Relaxed structures from a DFT study of an O vacancy near the interface of SiO2 on the polar faces of 4H-SiC

They can include metastable forms and reference structures, such as a clean host or a free molecule. Learned potentials proposed many of the starting structures, and made any amorphous part.

A reaction's end (C91H10O63Si120), relaxed in r2SCAN:
284
Lattice="11.0972 0 0 -0.4268 11.089 0 -0.8096 0.6209 25.9901" pbc="T T T"
C 4.051 4.63 0.498
C 3.161 7.623 0.617
C 7.951 1.038 0.736
C 4.922 1.631 0.65
C 0.966 5.298 0.726
C 6.148 6.859 0.696
C 8.264 9.027 0.693
C 10.841 0.111 0.76
C 1.877 2.381 0.76
C 10.005 3.049 0.782
C 7.025 3.888 0.775
C 9.178 6.065 0.809
C 0.175 8.287 0.799
C 5.295 9.814 0.782
C 2.308 10.557 0.756
Si 3.617 2.896 1.236
Si 2.748 5.851 1.169
Si 6.588 2.174 1.348
Si 5.73 5.127 1.291
Si 7.845 7.319 1.345
Si 4.869 8.083 1.329
Si 1.888 8.815 1.34
Si 7.024 10.319 1.272
Si 1.451 0.66 1.378
Si 0.598 3.577 1.384
Si 8.731 4.317 1.388
Si -0.231 6.583 1.433
Si 9.973 9.498 1.372
Si 4.025 11.04 1.363
Si 9.624 1.364 1.494
C 2.748 5.844 3.127
C 6.59 2.154 3.236
C 3.616 2.901 3.164
C 5.725 5.112 3.194
C 7.872 7.319 3.23
C 4.875 8.071 3.215
C 1.902 8.804 3.229
C 7.03 10.313 3.193
C 4.031 11.037 3.241
C 1.464 0.67 3.258
C 9.598 1.391 3.329
C 0.614 3.611 3.263
C 8.732 4.358 3.262
C -0.224 6.572 3.287
C 9.995 9.522 3.256
Si 5.307 3.389 3.846
Si 2.337 4.127 3.825
Si 4.447 6.341 3.828
Si 6.59 8.57 3.838
Si 6.168 0.433 3.863
Si 3.183 1.181 3.856
Si 0.206 1.898 3.921
Si 8.294 2.636 3.893
Si 10.441 4.845 3.895
Si 7.435 5.596 3.857
Si 1.493 7.072 3.854
Si 9.578 7.804 3.887
Si 3.605 9.307 3.864
Si 0.617 10.027 3.876
Si 8.723 10.754 3.898
C 5.313 3.388 5.75
C 2.341 4.13 5.74
C 4.458 6.346 5.736
C 6.594 8.567 5.74
C 6.172 0.426 5.757
C 3.188 1.18 5.758
C 0.201 1.902 5.796
C 8.296 2.639 5.775
C 10.44 4.853 5.776
C 7.443 5.6 5.752
C 1.492 7.076 5.754
C 9.585 7.81 5.77
C 3.611 9.308 5.759
C 0.625 10.035 5.77
C 8.725 10.763 5.779
Si 1.488 0.676 6.4
Si 9.579 1.406 6.394
Si 6.586 2.149 6.392
Si 3.614 2.9 6.394
Si 0.637 3.633 6.391
Si 8.726 4.366 6.387
Si 5.735 5.114 6.377
Si 2.765 5.848 6.389
Si -0.221 6.581 6.383
Si 7.87 7.329 6.377
Si 4.888 8.072 6.377
Si 1.911 8.804 6.389
Si 10.012 9.536 6.392
Si 7.016 10.284 6.396
Si 4.04 11.033 6.392
C 1.495 0.684 8.286
C 9.582 1.41 8.269
C 6.584 2.145 8.281
C 3.619 2.898 8.296
C 0.641 3.637 8.272
C 8.73 4.365 8.265
C 5.74 5.117 8.268
C 2.768 5.85 8.287
C -0.217 6.586 8.264
C 7.874 7.335 8.26
C 4.894 8.075 8.273
C 1.916 8.809 8.278
C 10.016 9.545 8.268
C 7.016 10.29 8.284
C 4.043 11.032 8.289
Si 7.874 0.926 8.919
Si 1.913 2.418 8.934
Si 10.032 3.133 8.884
Si 7.012 3.871 8.89
Si 4.046 4.62 8.936
Si 1.061 5.356 8.918
Si 9.161 6.1 8.874
Si 6.17 6.842 8.904
Si 3.196 7.577 8.921
Si 0.205 8.313 8.892
Si 8.302 9.063 8.901
Si 5.314 9.797 8.932
Si 2.345 10.535 8.921
Si -0.648 11.275 8.884
Si 4.884 1.661 8.952
C 9.159 6.091 10.745
C 7.879 0.93 10.821
C 1.913 2.437 10.844
C 10.041 3.124 10.759
C 7.007 3.858 10.764
C 4.059 4.627 10.849
C 1.065 5.359 10.82
C 6.175 6.85 10.799
C 3.202 7.583 10.827
C 0.206 8.314 10.77
C 8.304 9.074 10.79
C 5.314 9.801 10.843
C 2.349 10.541 10.815
C -0.635 11.282 10.752
C 4.878 1.659 10.883
Si 8.731 4.338 11.308
Si 1.489 0.694 11.401
Si 9.616 1.404 11.397
Si 5.792 5.12 11.436
Si -0.238 6.586 11.386
Si 7.892 7.333 11.386
Si 1.907 8.817 11.418
Si 10.032 9.567 11.362
Si 6.595 2.15 11.478
Si 3.612 2.92 11.521
Si 0.604 3.652 11.483
Si 2.774 5.859 11.462
Si 4.908 8.078 11.478
Si 7.017 10.303 11.463
Si 4.039 11.014 11.527
C 8.721 4.274 13.106
C 7.927 7.344 13.248
C 10.047 9.589 13.218
C 1.495 0.707 13.251
C 9.637 1.381 13.283
C 5.85 5.137 13.325
C -0.257 6.592 13.25
C 1.891 8.823 13.293
C 6.603 2.15 13.407
C 0.561 3.676 13.441
C 2.789 5.88 13.365
C 4.929 8.082 13.421
C 7.017 10.307 13.368
C 3.611 2.947 13.485
C 4.026 10.996 13.49
Si 9.633 7.877 13.806
Si 8.37 2.612 13.854
Si 7.683 5.588 13.905
Si 4.551 6.331 13.935
Si 1.43 7.102 13.881
Si 0.631 10.076 13.872
Si 8.758 10.772 13.879
Si 3.158 1.177 13.989
Si 0.224 1.898 13.954
Si 5.389 3.452 13.989
Si 2.259 4.211 14.048
Si 10.233 4.939 13.955
Si 6.684 8.554 13.962
Si 3.555 9.228 14.056
Si 6.165 0.448 14.166
H 1.241 7.158 15.324
C 8.952 5.39 15.387
O 9.646 8.113 15.427
O 8.641 2.606 15.462
O 0.657 10.233 15.52
O 8.741 10.6 15.534
O 2.901 1.068 15.613
O 0.377 1.674 15.603
O 5.549 3.68 15.626
O 4.743 6.212 15.569
O 7.057 8.564 15.589
O 1.995 4.47 15.663
O 3.32 8.931 15.672
H 9.207 1.925 15.85
H 8.724 4.484 15.937
H 9.144 6.181 16.094
Si 8.539 9.082 16.107
Si 1.456 0.583 16.207
Si 5.172 4.976 16.532
Si 6.108 0.662 16.811
Si 2.365 5.131 17.095
O 2.312 6.743 17.091
Si 3 8.214 17.109
O 7.34 1.549 17.367
O 3.863 4.621 17.415
O 4.803 1.399 17.516
O 5.835 10.256 17.482
O 6.253 5.382 17.654
O 8.804 8.974 17.674
O 1.546 0.45 17.822
O 4.423 8.033 17.84
O 9.854 1.435 17.896
O 2.02 9.128 18.02
H -0.429 1.757 18.294
O 1.474 4.548 18.314
Si 8.454 2.08 18.388
O 8.621 3.707 18.448
Si 5.516 9.02 18.487
O 8.911 6.448 18.651
Si 4.574 2.167 18.937
Si 8.379 7.972 18.872
O 6.768 8.084 18.904
Si 1.438 10.343 18.913
O 3.023 2.588 19.182
O 5.543 3.417 19.188
Si 5.873 4.997 19.221
Si 8.668 5.021 19.409
Si 1.907 3.661 19.612
O 0.038 10.04 19.655
O 8.04 1.471 19.83
H 4.8 5.807 19.786
O 4.911 9.595 19.86
O 5.005 1.146 20.103
O 0.547 2.918 20.133
O 7.215 5.178 20.114
O 2.515 10.67 20.101
O 9.027 8.547 20.227
O 9.81 4.787 20.526
Si 4.086 10.779 20.557
O 2.434 4.603 20.85
Si 10.049 9.662 20.794
Si -0.508 3.55 21.227
Si 8.629 1.148 21.288
O 9.181 10.941 21.279
O 9.553 2.423 21.7
O 1.056 6.673 21.729
O -0.263 8.992 22.045
Si 1.649 5.216 22.141
O 4.523 10.709 22.119
O 7.343 0.954 22.263
O 0.402 4.185 22.427
Si 0.196 7.615 22.734
Si 5.593 11.508 23.052
O 9.976 6.766 23.189
O 2.518 5.465 23.486
O 5.178 1.525 23.843
O 1.152 7.913 24.014
O 8.826 4.456 24.099
O 4.126 3.69 24.229
O 9.759 2.033 24.314
O 5.059 5.989 24.301
O 3.935 8.192 24.261
O 6.682 8.221 24.283
O 2.379 10.122 24.329
O 8.68 10.388 24.326
O 6.114 10.601 24.271
O -0.017 11.224 24.333
O 2.591 1.595 24.376
Si 9.593 5.868 24.471
Si 3.667 5.163 24.599
Si 4.055 2.196 24.759
Si 5.312 7.507 24.818
Si 2.437 8.564 24.755
Si 7.296 9.663 24.828
Si 1.483 11.319 24.904
Si 9.617 11.626 24.886
Si 8.789 3.119 25.045
O 7.437 2.133 25.324
O -0.089 5.659 25.283
O 8.56 6.765 25.351
H 0.987 3.015 25.655
H 6.247 4.496 25.67
H -0.653 8.86 25.694
H 4.456 10.449 25.679

A reaction's end (C91H10O63Si120), relaxed in r2SCAN:
284
Lattice="11.0972 0 0 -0.4268 11.089 0 -0.8096 0.6209 25.9901" pbc="T T T"
C 4.081 4.616 0.488
C 4.955 1.613 0.621
C 3.189 7.601 0.616
C 7.979 1.02 0.72
C 1.902 2.358 0.736
C 0.989 5.279 0.719
C 6.174 6.841 0.689
C 8.283 9.011 0.679
C 2.34 10.537 0.736
C 10.872 0.085 0.756
C 10.03 3.03 0.776
C 7.048 3.867 0.763
C 9.196 6.046 0.8
C 0.196 8.265 0.784
C 5.323 9.794 0.753
Si 3.643 2.875 1.208
Si 2.77 5.83 1.157
Si 6.612 2.153 1.332
Si 5.754 5.108 1.282
Si 7.866 7.303 1.335
Si 4.893 8.064 1.316
Si 1.909 8.795 1.322
Si 7.047 10.301 1.254
Si 4.053 11.021 1.337
Si 1.478 0.637 1.36
Si 0.622 3.555 1.368
Si 8.751 4.295 1.376
Si -0.212 6.563 1.421
Si 9.994 9.475 1.36
Si 9.65 1.34 1.48
C 3.626 2.874 3.139
C 2.756 5.819 3.109
C 1.475 0.644 3.239
C 6.599 2.128 3.217
C 0.624 3.584 3.245
C 8.74 4.333 3.247
C 5.733 5.088 3.179
C 7.88 7.297 3.217
C 4.883 8.05 3.197
C 1.909 8.781 3.21
C 10.002 9.495 3.24
C 7.037 10.289 3.172
C 4.042 11.012 3.217
C 9.606 1.363 3.313
C -0.218 6.548 3.272
Si 6.174 0.406 3.842
Si 3.189 1.155 3.834
Si 5.312 3.363 3.823
Si 2.344 4.101 3.802
Si 7.441 5.571 3.838
Si 4.451 6.318 3.806
Si 1.499 7.048 3.833
Si 6.594 8.548 3.819
Si 3.609 9.284 3.844
Si 0.214 1.871 3.901
Si 8.301 2.608 3.873
Si 10.448 4.819 3.875
Si 9.584 7.78 3.872
Si 0.621 10.002 3.859
Si 8.728 10.726 3.88
C 6.162 0.393 5.734
C 3.177 1.149 5.737
C 5.305 3.356 5.724
C 2.335 4.101 5.714
C 7.434 5.571 5.728
C 4.446 6.319 5.709
C 1.485 7.048 5.727
C 6.583 8.541 5.718
C 3.599 9.279 5.737
C 0.192 1.873 5.774
C 8.289 2.607 5.752
C 10.434 4.824 5.752
C 9.576 7.782 5.753
C 0.613 10.005 5.753
C 8.716 10.73 5.76
Si 5.72 5.086 6.345
Si 7.855 7.302 6.347
Si 1.471 0.645 6.381
Si 9.569 1.371 6.37
Si 6.576 2.113 6.36
Si 3.603 2.869 6.367
Si 0.63 3.604 6.364
Si 8.717 4.336 6.358
Si 2.753 5.819 6.364
Si -0.227 6.553 6.355
Si 4.875 8.042 6.352
Si 1.898 8.772 6.368
Si 10.001 9.507 6.38
Si 7.006 10.254 6.378
Si 4.027 11.002 6.37
C 9.556 1.369 8.242
C 6.561 2.103 8.241
C 0.624 3.605 8.242
C 8.71 4.333 8.235
C 5.707 5.087 8.229
C -0.233 6.556 8.231
C 7.843 7.307 8.222
C 4.868 8.039 8.246
C 1.457 0.648 8.268
C 3.592 2.864 8.264
C 2.74 5.818 8.262
C 1.887 8.77 8.255
C 9.992 9.511 8.263
C 6.996 10.256 8.268
C 4.013 10.997 8.264
Si 10.017 3.084 8.838
Si 6.969 3.832 8.828
Si 9.14 6.088 8.817
Si 7.851 0.895 8.902
Si 4.859 1.63 8.918
Si 1.888 2.378 8.906
Si 4.012 4.585 8.902
Si 1.032 5.323 8.896
Si 6.143 6.807 8.876
Si 3.168 7.543 8.899
Si 0.176 8.275 8.882
Si 8.276 9.02 8.887
Si 5.288 9.76 8.901
Si 2.304 10.498 8.888
Si -0.687 11.243 8.891
C 10.019 3.073 10.7
C 6.949 3.818 10.681
C 9.129 6.09 10.668
C 7.843 0.899 10.814
C 4.841 1.628 10.84
C 1.874 2.386 10.813
C 4.006 4.587 10.81
C 1.024 5.321 10.806
C 6.136 6.806 10.775
C 3.164 7.546 10.806
C 0.161 8.266 10.771
C 8.266 9.017 10.779
C 5.278 9.761 10.802
C 2.282 10.497 10.766
C -0.704 11.25 10.782
Si 8.695 4.325 11.1
Si 1.435 0.65 11.388
Si 9.551 1.403 11.442
Si 0.572 3.601 11.443
Si 5.738 5.068 11.383
Si 2.736 5.823 11.444
Si -0.29 6.534 11.387
Si 7.85 7.274 11.383
Si 1.86 8.775 11.396
Si 9.981 9.514 11.38
Si 6.989 10.251 11.423
Si 3.973 10.974 11.434
Si 6.559 2.13 11.45
Si 3.565 2.879 11.485
Si 4.872 8.041 11.452
C 8.689 4.301 12.825
C 1.428 0.654 13.247
C 9.979 9.526 13.247
C 5.774 5.056 13.264
C -0.324 6.502 13.29
C 7.863 7.241 13.285
C 1.83 8.771 13.27
C 6.994 10.24 13.304
C 3.941 10.953 13.316
C 9.541 1.43 13.423
C 6.553 2.129 13.393
C 0.526 3.608 13.399
C 2.75 5.842 13.353
C 4.884 8.042 13.401
C 3.534 2.9 13.453
Si 10.148 4.761 13.846
Si 7.593 5.409 13.797
Si 9.561 7.784 13.844
Si 3.118 1.118 13.928
Si 8.289 2.841 13.887
Si 4.522 6.286 13.92
Si 1.381 7.051 13.884
Si 0.573 10.022 13.869
Si 8.694 10.749 13.907
Si 6.092 0.336 13.955
Si 0.185 1.858 13.969
Si 5.298 3.387 13.959
Si 2.205 4.184 14.039
Si 6.634 8.505 13.969
Si 3.504 9.209 13.993
C 8.671 4.378 15.147
H 1.222 7.14 15.33
H 5.343 11.015 15.331
O 9.515 7.91 15.481
O 0.619 10.204 15.519
O 8.751 10.488 15.534
O 2.937 0.979 15.568
O 0.422 1.675 15.636
O 5.437 3.631 15.588
O 4.779 6.178 15.554
O 6.977 8.563 15.607
O 3.258 8.989 15.617
O 1.943 4.513 15.656
O 7.172 1.36 16.078
Si 8.485 8.996 16.127
Si 1.499 0.534 16.196
H 8.656 4.424 16.235
H 8.12 1.462 16.333
Si 5.144 4.917 16.52
H 10.295 1.99 16.856
Si 2.352 5.198 17.08
O 2.434 6.814 17.085
Si 3.046 8.321 17.09
O 9.438 1.808 17.276
O 3.822 4.615 17.403
Si 6.335 1.116 17.463
O 4.819 1.697 17.666
O 6.249 5.226 17.662
O 4.531 8.315 17.721
O 8.788 9.012 17.694
O 1.555 0.443 17.806
O 5.984 10.612 17.828
O 2.059 9.166 18.071
O 1.435 4.686 18.316
O 7.139 2.109 18.454
Si 8.717 2.362 18.603
Si 5.534 9.232 18.577
O 9.002 3.946 18.748
O 8.933 6.666 18.937
Si 1.435 10.384 18.944
Si 8.36 8.184 19.009
O 6.749 8.255 19.004
Si 4.406 2.369 19.111
O 2.806 2.608 19.215
Si 5.815 5.141 19.266
O 5.147 3.711 19.567
Si 1.788 3.787 19.632
H 4.901 6.215 19.644
Si 8.71 5.244 19.683
O 0.027 10.111 19.688
O 9.023 1.367 19.827
O 4.79 9.666 19.926
O 4.887 1.273 20.196
O 0.388 3.184 20.199
O 7.169 5.224 20.159
O 2.454 10.753 20.169
O 8.917 8.907 20.333
Si 4.018 10.88 20.629
O 2.444 4.666 20.855
O 9.726 5.068 20.925
Si -0.969 9.8 20.926
Si 8.906 1.223 21.425
Si -0.544 3.759 21.419
O 1.096 6.705 21.742
O 9.488 11.074 21.7
O 9.514 2.644 21.916
O 7.422 0.982 22.089
O -0.17 8.982 22.058
Si 1.726 5.276 22.179
O 4.549 10.792 22.157
O 0.493 4.264 22.571
Si 0.229 7.61 22.764
Si 5.7 11.584 22.997
O 9.99 6.792 23.209
O 2.626 5.569 23.482
O 5.315 1.617 23.81
O 8.865 4.442 24.096
O 1.164 7.879 24.06
O 4.091 3.684 24.198
O 6.234 10.66 24.198
O 2.692 1.528 24.326
O 9.798 2.002 24.336
O 5.144 5.957 24.317
O 3.961 8.139 24.258
O 6.694 8.239 24.268
O 2.416 10.075 24.314
O 8.758 10.335 24.348
O 0.039 11.221 24.323
Si 9.612 5.863 24.469
Si 3.726 5.169 24.602
Si 4.124 2.187 24.722
Si 5.353 7.489 24.815
Si 2.469 8.525 24.761
Si 7.338 9.664 24.811
Si 1.541 11.288 24.884
Si 9.673 11.594 24.889
Si 8.826 3.103 25.042
O 7.471 2.124 25.313
O -0.073 5.646 25.279
O 8.559 6.744 25.341
H 1.006 2.989 25.63
H 4.485 10.425 25.648
H 6.274 4.477 25.659
H -0.638 8.835 25.679

A reaction's end (C91H10O63Si120), relaxed in r2SCAN:
284
Lattice="11.0972 0 0 -0.4268 11.089 0 -0.8096 0.6209 25.9901" pbc="T T T"
C 4.057 4.633 0.5
C 4.933 1.631 0.644
C 3.165 7.627 0.62
C 7.956 1.043 0.738
C 0.968 5.302 0.726
C 6.152 6.864 0.698
C 8.269 9.034 0.691
C 10.846 0.117 0.756
C 1.883 2.384 0.759
C 10.009 3.053 0.781
C 7.029 3.892 0.777
C 9.181 6.071 0.809
C 0.179 8.293 0.8
C 5.301 9.818 0.778
C 2.314 10.563 0.754
Si 3.624 2.897 1.231
Si 2.751 5.854 1.167
Si 5.733 5.131 1.292
Si 7.849 7.326 1.345
Si 4.873 8.087 1.329
Si 1.892 8.822 1.34
Si 7.029 10.325 1.271
Si 1.455 0.664 1.378
Si 6.593 2.177 1.35
Si 0.601 3.58 1.383
Si 8.734 4.321 1.387
Si -0.228 6.588 1.433
Si 9.978 9.505 1.371
Si 4.031 11.044 1.361
Si 9.629 1.368 1.494
C 2.748 5.847 3.126
C 6.592 2.156 3.239
C 3.618 2.901 3.163
C 5.725 5.116 3.196
C 7.873 7.324 3.231
C 4.875 8.077 3.216
C 1.902 8.81 3.231
C 7.031 10.316 3.193
C 4.032 11.04 3.242
C 1.465 0.672 3.26
C 9.599 1.393 3.331
C 0.615 3.613 3.263
C 8.733 4.361 3.262
C -0.224 6.576 3.288
C 9.996 9.527 3.256
Si 5.307 3.391 3.846
Si 2.339 4.129 3.822
Si 4.446 6.346 3.826
Si 6.589 8.576 3.838
Si 6.168 0.434 3.865
Si 3.182 1.182 3.859
Si 0.207 1.899 3.924
Si 8.296 2.638 3.894
Si 10.442 4.849 3.894
Si 7.436 5.6 3.856
Si 1.494 7.077 3.852
Si 9.579 7.81 3.889
Si 3.604 9.311 3.868
Si 0.615 10.031 3.882
Si 8.723 10.756 3.901
C 2.342 4.131 5.738
C 4.453 6.351 5.734
C 6.588 8.574 5.742
C 6.168 0.424 5.761
C 3.182 1.179 5.765
C 0.198 1.903 5.801
C 8.295 2.639 5.777
C 5.311 3.387 5.75
C 10.44 4.856 5.774
C 7.441 5.604 5.75
C 1.492 7.081 5.751
C 9.582 7.815 5.774
C 3.605 9.311 5.765
C 0.618 10.036 5.78
C 8.721 10.762 5.785
Si 1.48 0.675 6.413
Si 9.575 1.403 6.398
Si 6.584 2.145 6.389
Si 3.611 2.899 6.395
Si 0.638 3.636 6.388
Si 8.725 4.369 6.382
Si 5.729 5.118 6.369
Si 2.761 5.852 6.388
Si -0.218 6.586 6.378
Si 7.863 7.336 6.372
Si 4.883 8.076 6.38
Si 1.905 8.807 6.398
Si 10.007 9.539 6.408
Si 7.013 10.286 6.407
Si 4.035 11.034 6.4
C 1.479 0.68 8.306
C 9.573 1.402 8.274
C 6.581 2.137 8.276
C 3.613 2.894 8.297
C 0.642 3.638 8.267
C 8.728 4.368 8.262
C 5.727 5.122 8.255
C 2.758 5.853 8.287
C -0.214 6.594 8.255
C 7.861 7.346 8.251
C 4.887 8.078 8.278
C 1.906 8.811 8.292
C 10.007 9.547 8.296
C 7.012 10.293 8.304
C 4.036 11.032 8.3
Si 9.16 6.126 8.84
Si 7.871 0.93 8.941
Si 1.907 2.413 8.938
Si 10.037 3.118 8.866
Si 6.991 3.867 8.86
Si 4.033 4.619 8.927
Si 1.05 5.357 8.92
Si 6.163 6.843 8.902
Si 3.188 7.578 8.927
Si 0.196 8.313 8.915
Si 8.292 9.061 8.926
Si 5.308 9.799 8.944
Si 2.336 10.538 8.937
Si -0.665 11.278 8.925
Si 4.884 1.662 8.959
C 10.049 3.108 10.728
C 6.982 3.856 10.716
C 9.16 6.133 10.69
C 1.905 2.425 10.845
C 4.036 4.621 10.832
C 1.049 5.356 10.829
C 6.165 6.843 10.8
C 3.193 7.583 10.832
C 0.193 8.31 10.806
C 8.288 9.066 10.829
C 2.338 10.545 10.832
C -0.669 11.289 10.818
C 7.874 0.937 10.863
C 4.884 1.662 10.895
C 5.31 9.803 10.857
Si 8.731 4.367 11.127
Si 1.473 0.692 11.429
Si 5.767 5.105 11.407
Si -0.259 6.572 11.413
Si 7.88 7.313 11.407
Si 1.899 8.817 11.431
Si 10.012 9.558 11.416
Si 9.586 1.441 11.479
Si 6.6 2.172 11.505
Si 3.602 2.913 11.512
Si 0.599 3.638 11.479
Si 2.762 5.856 11.46
Si 4.901 8.076 11.482
Si 7.01 10.303 11.498
Si 4.037 11.019 11.534
C 8.744 4.354 12.849
C 1.473 0.694 13.286
C 5.806 5.1 13.287
C -0.283 6.545 13.315
C 7.903 7.282 13.304
C 1.883 8.816 13.301
C 10.018 9.572 13.288
C 0.561 3.645 13.44
C 2.781 5.87 13.36
C 4.92 8.076 13.421
C 7.014 10.301 13.407
C 9.579 1.468 13.461
C 6.61 2.197 13.464
C 3.584 2.93 13.458
C 4.032 11.004 13.491
Si 7.626 5.447 13.814
Si 8.345 2.901 13.915
Si 10.189 4.812 13.907
Si 4.543 6.323 13.928
Si 1.428 7.088 13.892
Si 9.603 7.824 13.852
Si 0.623 10.059 13.903
Si 3.154 1.17 13.988
Si 0.221 1.892 14.015
Si 5.329 3.446 13.999
Si 2.264 4.196 14.044
Si 6.668 8.531 13.993
Si 8.735 10.791 13.963
Si 3.555 9.233 14.055
Si 6.175 0.463 14.186
C 8.672 4.415 15.163
H 1.309 7.198 15.332
O 9.575 7.942 15.497
O 2.942 1.063 15.619
O 5.432 3.681 15.633
O 4.758 6.226 15.556
O 7.026 8.536 15.625
O 0.676 10.224 15.552
O 8.756 10.522 15.598
O 0.414 1.667 15.678
O 2.137 4.399 15.662
O 3.333 8.972 15.672
Si 1.524 0.56 16.243
H 8.61 4.447 16.246
Si 8.517 9.008 16.151
Si 5.119 4.989 16.548
O -0.035 5.637 16.495
H -0.446 6.516 16.503
Si 6.205 0.698 16.789
O 7.467 1.69 17.123
H 10.378 1.677 17.052
H -0.569 5.106 17.096
Si 2.307 5.157 17.095
O 2.376 6.775 17.084
Si 3.062 8.236 17.111
O 4.916 1.402 17.548
O 3.836 4.703 17.479
O 6.018 10.332 17.536
O 6.256 5.367 17.635
O 8.84 8.936 17.708
O 4.522 8.106 17.778
O 1.209 11.513 17.843
O 9.989 1.493 17.921
O 2.093 9.116 18.062
Si 8.545 2.088 18.275
O 8.665 3.725 18.407
O 1.483 4.535 18.351
Si 5.595 9.069 18.484
O 8.937 6.42 18.633
Si 8.409 7.942 18.906
O 6.803 8.091 18.943
Si 1.48 10.325 18.941
Si 4.616 2.169 18.958
O 3.063 2.582 19.173
O 5.575 3.423 19.207
Si 5.887 5.006 19.211
Si 8.689 5.002 19.416
Si 1.94 3.639 19.63
O 0.071 9.993 19.65
O 8.1 1.416 19.686
H 4.834 5.831 19.791
O 4.937 9.626 19.837
O 5.019 1.156 20.141
O 7.237 5.175 20.103
O 2.532 10.663 20.146
O 0.607 2.889 20.182
O 9.083 8.483 20.257
O 9.841 4.766 20.514
Si 4.105 10.78 20.572
Si 10.081 9.639 20.792
O 2.463 4.587 20.873
Si 8.635 1.126 21.186
Si -0.482 3.52 21.219
O 9.181 10.913 21.226
O 9.536 2.404 21.637
O 1.062 6.659 21.738
Si 1.653 5.197 22.15
O -0.235 9 22.062
O 4.544 10.679 22.129
O 7.338 0.942 22.157
O 0.395 4.175 22.438
Si 0.209 7.61 22.739
Si 5.621 11.517 23.019
O 9.978 6.772 23.19
O 2.515 5.45 23.501
O 5.2 1.538 23.805
O 1.161 7.901 24.024
O 8.822 4.464 24.1
O 4.157 3.697 24.236
O 9.749 2.038 24.301
O 5.062 6 24.301
O 3.94 8.203 24.265
O 6.679 8.24 24.283
O 2.374 10.122 24.327
O 8.707 10.38 24.328
O 6.161 10.64 24.253
O -0.005 11.254 24.327
O 2.618 1.596 24.37
Si 9.592 5.874 24.47
Si 3.676 5.164 24.601
Si 4.084 2.196 24.746
Si 5.315 7.517 24.819
Si 2.44 8.566 24.758
Si 7.312 9.674 24.823
Si 1.494 11.329 24.901
Si 9.626 11.636 24.88
Si 8.788 3.125 25.043
O 7.434 2.143 25.326
O -0.092 5.661 25.285
O 8.559 6.773 25.35
H 0.99 3.018 25.654
H 6.249 4.499 25.673
H -0.65 8.865 25.694
H 4.463 10.452 25.675
